Relaxed crystal structures

CoPt3O6 (P21/m), relaxed in r2SCAN:
{"group": "P2_1/m", "cell": {"a": 5.211, "b": 3.005, "c": 14.945, "beta": 96.83}, "sites": [["Pt", "2e", 0.2571, 0.25, -0.0014], ["Pt", "2e", 0.1495, 0.75, 0.2009], ["Pt", "2e", 0.75, 0.25, 0.4998], ["Co", "2e", 0.6491, 0.25, 0.2001], ["O", "2e", 0.3096, 0.25, 0.1338], ["O", "2e", 0.7799, 0.75, 0.1354], ["O", "2e", 0.9896, 0.25, 0.2637], ["O", "2e", 0.5156, 0.75, 0.2613], ["O", "2e", 0.393, 0.25, 0.432], ["O", "2e", 0.8942, 0.75, 0.4319]]}

Pt3AlO6 (P21/m), relaxed in r2SCAN:
{"group": "P2_1/m", "cell": {"a": 5.212, "b": 3.011, "c": 15.155, "beta": 96.75}, "sites": [["Pt", "2e", 0.2512, 0.25, -0.0011], ["Pt", "2e", 0.1434, 0.75, 0.1974], ["Pt", "2e", 0.7499, 0.25, 0.4999], ["Al", "2e", 0.6436, 0.25, 0.2081], ["O", "2e", 0.3086, 0.25, 0.1328], ["O", "2e", 0.776, 0.75, 0.1337], ["O", "2e", 0.988, 0.25, 0.2602], ["O", "2e", 0.5106, 0.75, 0.259], ["O", "2e", 0.3934, 0.25, 0.4331], ["O", "2e", 0.894, 0.75, 0.4329]]}

Pt3AlO6 (R3m), relaxed in r2SCAN:
{"group": "R3m", "cell": {"a": 3.028, "c": 44.616}, "sites": [["Pt", "3a", 0, 0, 0], ["Pt", "3a", 0, 0, 0.4982], ["Pt", "3a", 0, 0, 0.5973], ["Al", "3a", 0, 0, 0.4024], ["O", "3a", 0, 0, 0.0431], ["O", "3a", 0, 0, 0.7508], ["O", "3a", 0, 0, 0.1427], ["O", "3a", 0, 0, 0.854], ["O", "3a", 0, 0, 0.2413], ["O", "3a", 0, 0, 0.9543]]}

In3SiO6 (Cmc21), relaxed in r2SCAN:
{"group": "Cmc2_1", "cell": {"a": 8.567, "b": 10.537, "c": 5.553}, "sites": [["In", "4a", 0, 0.0905, 0], ["In", "8b", 0.2053, 0.3832, 0.0286], ["Si", "4a", 0, 0.3344, 0.5315], ["O", "4a", 0, 0.2842, 0.8191], ["O", "4a", 0, 0.489, 0.5435], ["O", "8b", 0.1648, 0.009, 0.2593], ["O", "8b", 0.1558, 0.2818, 0.3918]]}

CdIn2SiO6 (Cmc21), relaxed in r2SCAN:
{"group": "Cmc2_1", "cell": {"a": 8.534, "b": 10.442, "c": 5.495}, "sites": [["Cd", "4a", 0, 0.0913, 0], ["In", "8b", 0.2055, 0.3861, 0.0172], ["Si", "4a", 0, 0.3322, 0.525], ["O", "4a", 0, 0.2853, 0.8157], ["O", "4a", 0, 0.4877, 0.5326], ["O", "8b", 0.1753, 0.0083, 0.2509], ["O", "8b", 0.1547, 0.2779, 0.3812]]}

In3SnO6 (Cmc21), relaxed in r2SCAN:
{"group": "Cmc2_1", "cell": {"a": 8.671, "b": 10.802, "c": 5.495}, "sites": [["In", "4a", 0, 0.1003, 0], ["In", "8b", 0.2071, 0.3844, -0.0492], ["Sn", "4a", 0, 0.3415, 0.4289], ["O", "4a", 0, 0.2776, 0.784], ["O", "4a", 0, 0.5268, 0.6106], ["O", "8b", 0.1625, -0.0186, 0.2317], ["O", "8b", 0.1581, 0.2385, 0.2336]]}

Ga3GeO6 (Cm), relaxed in r2SCAN:
{"group": "Cm", "cell": {"a": 12.443, "b": 3.024, "c": 6.027, "beta": 105.42}, "sites": [["Ge", "2a", 0.0905, 0, 0.7946], ["Ga", "2a", 0.8946, 0, 0.193], ["Ga", "2a", 0.3315, 0, 0.6699], ["Ga", "2a", 0.6447, 0, 0.3111], ["O", "2a", 0.1467, 0, 0.1103], ["O", "2a", 0.8286, 0, 0.876], ["O", "2a", 0.4819, 0, 0.2494], ["O", "2a", 0.4963, 0, 0.7376], ["O", "2a", 0.8168, 0, 0.425], ["O", "2a", 0.1632, 0, 0.5408]]}

Tl3GeO6 (Cmc21), relaxed in r2SCAN:
{"group": "Cmc2_1", "cell": {"a": 8.985, "b": 10.998, "c": 5.764}, "sites": [["Tl", "4a", 0, 0.0912, 0], ["Tl", "8b", 0.2068, 0.3836, 0.031], ["Ge", "4a", 0, 0.3357, 0.5352], ["O", "4a", 0, 0.2809, 0.8326], ["O", "4a", 0, 0.4944, 0.5695], ["O", "8b", 0.1629, 0.0125, 0.2598], ["O", "8b", 0.1598, 0.2833, 0.3876]]}
